Relaxed structures from a DFT study of the aqueous equilibrium [SnF4(H2O)2] + F⁻ ⇌ [SnF5(H2O)]⁻ + H2O

They can include metastable forms and fragments. Learned potentials proposed many of the starting structures.

A dissolved species (5 F, 2 H, 1 O and 1 Sn atoms, charge -1, singlet), relaxed in B3LYP-D4 in a continuum of water:
9
pbc="F F F"
Sn -0.178 -0.639 -0.13
F -1.569 0.209 -1.27
F 1.332 -1.177 1.045
F -1.311 -0.324 1.475
F 1.014 -0.771 -1.715
F -0.862 -2.487 -0.365
O 0.626 1.407 0.126
H 0.892 1.653 1.031
H 0.055 2.129 -0.196

A dissolved species (5 F, 2 H, 1 O and 1 Sn atoms, charge -1, singlet), relaxed in B3LYP-D4 in a continuum of water:
9
pbc="F F F"
Sn 0.384 0.018 0.557
F -0.882 1.442 1.127
F 1.344 -0.054 2.293
F 1.489 -1.386 -0.313
F -0.929 -1.37 1.114
F 1.601 1.412 -0.171
O -0.671 0.124 -1.388
H -0.781 -0.721 -1.861
H -1.554 0.536 -1.359

A dissolved species with 12 outer waters (5 F, 26 H, 13 O and 1 Sn atoms, charge -1, singlet), relaxed in B3LYP-D4 in a continuum of water:
45
pbc="F F F"
Sn 0.581 -0.045 2.193
F -0.27 1.666 2.78
F 1.214 -0.39 4.058
F 1.421 -1.763 1.589
F -1.122 -1.037 2.619
F 2.267 0.958 1.805
O -0.022 0.201 0.213
H -0.764 -0.421 -0.122
H -0.273 1.129 -0.142
O -1.439 -0.993 -3.307
H -1.669 -1.539 -4.073
H -0.443 -0.892 -3.312
O -2.372 1.549 -2.832
H -2.068 0.647 -3.093
H -2.283 2.089 -3.631
O -2.417 2.694 1.411
H -2.872 1.822 1.322
H -1.666 2.477 2
O 1.669 2.021 -2.305
H 0.916 2.292 -1.748
H 2.336 1.658 -1.671
O -3.388 0.079 1.315
H -2.739 -0.275 1.952
H -3.071 -0.301 0.469
O -1.945 -1.258 -0.672
H -1.832 -1.349 -1.649
H -1.857 -2.143 -0.248
O 3.465 0.761 -0.64
H 3.108 0.907 0.26
H 3.212 -0.169 -0.831
O -0.803 2.433 -0.787
H -1.383 2.139 -1.537
H -1.425 2.683 -0.057
O -1.664 -3.312 1.118
H -1.422 -2.603 1.749
H -0.866 -3.857 1.04
O 2.399 -1.832 -0.958
H 2.964 -2.612 -1.058
H 2.017 -1.892 -0.054
O 1.187 -0.587 -3.165
H 1.565 -1.077 -2.403
H 1.306 0.363 -2.927
O 3.759 0.143 4.926
H 2.847 -0.052 4.627
H 3.84 -0.313 5.777
